Relaxed crystal structures

IO2 (C2), relaxed in r2SCAN+rVV10:
{"group": "C2", "cell": {"a": 5.221, "b": 7.331, "c": 6.565, "beta": 116.24}, "sites": [["I", "2a", 0, 0, 0], ["I", "2b", 0, 0.3308, 0.5], ["O", "4c", 0.4104, 0.0159, 0.2688], ["O", "4c", 0.8605, 0.1494, 0.1431]]}

ScTeI (P3m1), relaxed in r2SCAN+rVV10:
{"group": "P3m1", "cell": {"a": 4.109, "c": 6.826}, "sites": [["Sc", "1a", 0, 0, 0], ["Te", "1c", "2/3", "1/3", 0.2275], ["I", "1b", "1/3", "2/3", 0.7265]]}
